Relaxed structures: I41/amd Sn(110) on Fm-3m Rh(111)

7 cells of Sn(110) on 15 of Rh(111), with [1-10] along [10-1]; the film is strained by +4.2% and −2.5% in the plane and −0.2% along its normal. The learned potential PET-MAD placed the film on the substrate, for up to three pairs of terminations. DFT then relaxed up to 6 Å on each side of the interface, with the rest of the substrate held and the rest of the film rigid, and the same atoms of each slab alone.

The interface (Rh90Sn42), relaxed in r2SCAN+rVV10:
132
Lattice="-8.0494 0 0 4.0247 -11.6182 0 0 0 38.4" pbc="T T F"
Rh -2.681 -10.844 7.556
Rh 0.002 -10.844 7.556
Rh 2.685 -10.844 7.556
Rh -4.023 -8.521 7.556
Rh -1.339 -8.521 7.556
Rh 1.344 -8.521 7.556
Rh -5.364 -6.197 7.556
Rh -2.681 -6.197 7.556
Rh 0.002 -6.197 7.556
Rh -6.706 -3.873 7.556
Rh -4.022 -3.873 7.556
Rh -1.339 -3.873 7.556
Rh -5.364 -1.55 7.556
Rh -2.681 -1.55 7.556
Rh 0.002 -1.55 7.556
Rh -4.024 -10.071 9.694
Rh -1.341 -10.071 9.694
Rh 1.342 -10.071 9.694
Rh -2.682 -7.748 9.694
Rh 0.001 -7.748 9.694
Rh 2.684 -7.748 9.694
Rh -4.024 -5.424 9.694
Rh -1.341 -5.424 9.694
Rh 1.342 -5.424 9.694
Rh -5.365 -3.1 9.694
Rh -2.682 -3.1 9.694
Rh 0.001 -3.1 9.694
Rh -6.707 -0.777 9.694
Rh -4.024 -0.777 9.694
Rh -1.341 -0.777 9.694
Rh -4.019 -11.614 11.857
Rh -1.336 -11.614 11.857
Rh 1.347 -11.614 11.857
Rh -2.677 -9.29 11.857
Rh 0.006 -9.29 11.857
Rh 2.689 -9.29 11.857
Rh -4.019 -6.966 11.857
Rh -1.336 -6.966 11.857
Rh 1.347 -6.966 11.857
Rh -5.36 -4.643 11.857
Rh -2.677 -4.643 11.857
Rh 0.006 -4.643 11.857
Rh -6.702 -2.319 11.857
Rh -4.019 -2.319 11.857
Rh -1.336 -2.319 11.857
Rh 1.342 -8.521 14.045
Rh -5.364 -6.206 14.049
Rh -2.68 -6.198 14.048
Rh -1.34 -3.88 14.044
Rh -5.366 -1.549 14.047
Rh -2.675 -10.85 14.051
Rh 0.003 -10.848 14.064
Rh 2.687 -10.841 14.051
Rh -4.016 -8.527 14.059
Rh -1.339 -8.523 14.06
Rh 0.005 -6.197 14.071
Rh -6.702 -3.876 14.056
Rh -4.024 -3.876 14.053
Rh -2.674 -1.553 14.059
Rh -0.003 -1.554 14.058
Rh -4.003 -10.068 16.235
Rh 1.335 -10.051 16.227
Rh -5.367 -7.739 16.237
Rh -2.679 -7.734 16.238
Rh -4.03 -5.421 16.221
Rh -1.338 -5.406 16.243
Rh -5.371 -3.082 16.219
Rh -2.68 -3.096 16.238
Rh -0.02 -3.108 16.235
Rh -6.717 -0.764 16.233
Rh -4.03 -0.774 16.238
Rh -1.344 -0.757 16.238
Rh -1.34 -10.057 16.26
Rh 0.012 -7.748 16.25
Rh 1.341 -5.415 16.252
Rh -6.753 -2.325 18.346
Rh -4.028 -11.592 18.434
Rh 1.302 -11.584 18.382
Rh 2.707 -9.311 18.37
Rh -4.04 -6.941 18.411
Rh -1.306 -6.949 18.376
Rh -5.333 -4.611 18.397
Rh -2.707 -4.647 18.41
Rh -4.02 -2.322 18.413
Rh -2.711 -9.255 18.482
Rh 0.001 -9.28 18.498
Rh 1.353 -6.967 18.483
Rh 0.002 -4.636 18.506
Rh -1.357 -2.304 18.472
Rh -5.378 -0.03 18.453
Sn -5.532 -1.851 20.542
Sn -1.577 -10.242 20.62
Sn 1.647 -8.61 20.595
Sn -2.602 -7.218 20.595
Sn 1.606 -5.337 20.631
Sn -1.496 -3.867 20.621
Sn -1.583 -0.632 20.583
Sn -3.862 -4.687 22.487
Sn -3.661 -11.299 22.602
Sn -0.136 -6.679 22.672
Sn 0.414 -2.776 22.662
Sn -3.617 -1.511 22.694
Sn -4.199 -8.264 22.813
Sn 0.15 -9.769 22.949
Sn -1.845 -5.337 24.74
Sn -5.747 -3.764 24.748
Sn -5.716 -0.478 24.745
Sn 2.363 -10.629 24.795
Sn -1.889 -8.558 24.804
Sn 2.118 -6.839 24.777
Sn -1.672 -2.177 24.794
Sn 0.285 -11.314 26.811
Sn -3.74 -9.654 26.811
Sn 0.285 -7.994 26.811
Sn -3.74 -6.335 26.811
Sn 0.285 -4.675 26.811
Sn -3.74 -3.015 26.811
Sn 0.285 -1.355 26.811
Sn -1.728 -10.504 28.917
Sn 2.296 -8.845 28.917
Sn -1.728 -7.185 28.917
Sn -5.753 -5.525 28.917
Sn -1.729 -3.865 28.917
Sn -5.753 -2.205 28.917
Sn -1.728 -0.546 28.917
Sn -3.749 -11.31 30.922
Sn 0.275 -9.65 30.922
Sn -3.749 -7.99 30.922
Sn 0.275 -6.33 30.922
Sn -3.749 -4.671 30.922
Sn 0.275 -3.011 30.922
Sn -3.749 -1.351 30.922

The strained slab of I41/amd Sn(110) alone (Sn42), relaxed in r2SCAN+rVV10:
42
Lattice="-8.0494 0 0 4.0247 -11.6182 0 0 0 24" pbc="T T F"
Sn -1.272 -11.27 6.919
Sn 2.753 -9.611 6.919
Sn -1.272 -7.951 6.919
Sn -5.297 -6.291 6.919
Sn -1.272 -4.631 6.919
Sn -5.297 -2.971 6.919
Sn -1.272 -1.312 6.919
Sn -3.557 -11.341 8.812
Sn 0.467 -9.682 8.812
Sn -3.557 -8.022 8.812
Sn 0.467 -6.362 8.812
Sn -3.557 -4.702 8.812
Sn 0.467 -3.043 8.812
Sn -3.557 -1.383 8.812
Sn 2.419 -11.006 11.008
Sn -1.606 -9.346 11.008
Sn 2.419 -7.686 11.008
Sn -1.606 -6.026 11.008
Sn -5.63 -4.367 11.008
Sn -1.605 -2.707 11.008
Sn -5.63 -1.047 11.008
Sn 0.173 -11.25 12.984
Sn -3.851 -9.59 12.984
Sn 0.173 -7.93 12.984
Sn -3.851 -6.271 12.984
Sn 0.173 -4.611 12.984
Sn -3.851 -2.951 12.984
Sn 0.173 -1.291 12.984
Sn -1.84 -10.44 15.09
Sn 2.185 -8.78 15.09
Sn -1.84 -7.121 15.09
Sn -5.865 -5.461 15.09
Sn -1.84 -3.801 15.09
Sn -5.865 -2.142 15.09
Sn -1.84 -0.482 15.09
Sn -3.861 -11.246 17.096
Sn 0.164 -9.586 17.096
Sn -3.861 -7.926 17.096
Sn 0.164 -6.266 17.096
Sn -3.861 -4.607 17.096
Sn 0.164 -2.947 17.096
Sn -3.861 -1.287 17.096
